Relaxed point defects in Ga4SnSb2Te (I-42m)

Each is one defect in a periodic cell, named by the atoms that it adds and removes. Nearby atoms may have rearranged, and its site needn't be the most stable one. Unless it was free, the lattice is the bulk crystal's, which may come from another functional.

One interstitial Zn atom (Ga32Sb16Sn8Te8Zn), relaxed in r2SCAN+rVV10 with the lattice free:
65
Lattice="-12.2972 -0.0013 0.0007 -0.0013 -12.2874 0.001 -12.2992 -12.2898 12.3598" pbc="T T T"
Ga -13.804 -13.814 1.538
Ga -7.642 -13.785 1.533
Ga -10.844 -10.804 1.528
Ga -4.674 -10.836 1.526
Ga -13.8 -7.637 1.54
Ga -7.659 -7.626 1.535
Ga -10.858 -4.697 1.535
Ga -4.696 -4.681 1.545
Sb -9.261 -12.309 3.021
Sb -6.126 -9.199 3.022
Sb -12.349 -3.129 3.038
Sb -3.088 -12.31 3.055
Sb -12.324 -9.228 3.069
Sb -9.247 -6.154 3.064
Sb -3.102 -6.164 3.064
Sb -6.169 -3.084 3.07
Zn -10.813 -13.96 4.485
Ga -7.742 -10.65 4.512
Ga -16.858 -13.899 4.587
Ga -13.933 -10.7 4.586
Ga -10.74 -7.734 4.586
Ga -4.57 -7.742 4.59
Ga -13.925 -4.576 4.575
Ga -7.756 -4.569 4.594
Sn -9.298 -15.405 6.11
Ga -9.326 -12.431 6.055
Sn -15.389 -15.383 6.152
Te -12.384 -12.294 6.171
Te -6.143 -12.307 6.158
Sn -15.403 -9.226 6.152
Sn -9.246 -9.198 6.151
Te -12.33 -6.154 6.161
Te -6.165 -6.163 6.154
Ga -16.856 -16.87 7.713
Ga -10.729 -16.854 7.735
Ga -13.931 -13.902 7.733
Ga -16.861 -10.709 7.729
Ga -13.924 -7.751 7.715
Ga -7.755 -7.745 7.728
Ga -7.748 -14.005 7.778
Ga -10.761 -10.664 7.766
Sb -15.393 -18.454 9.247
Sb -9.25 -18.452 9.249
Sb -18.466 -9.234 9.247
Sb -12.36 -21.495 9.283
Sb -18.426 -15.429 9.29
Sb -12.325 -15.373 9.253
Sb -15.4 -12.31 9.258
Sb -9.243 -12.314 9.281
Ga -16.994 -19.924 10.773
Ga -10.844 -19.919 10.774
Ga -19.961 -16.988 10.79
Ga -13.799 -16.975 10.771
Ga -16.981 -13.787 10.784
Ga -10.855 -13.788 10.795
Ga -19.938 -10.819 10.786
Ga -13.812 -10.836 10.788
Te -21.547 -21.511 12.328
Te -15.398 -21.521 12.335
Sn -12.322 -18.456 12.331
Sn -18.471 -18.45 12.342
Te -21.549 -15.385 12.343
Te -15.402 -15.383 12.33
Sn -18.463 -12.312 12.334
Sn -12.334 -12.308 12.354
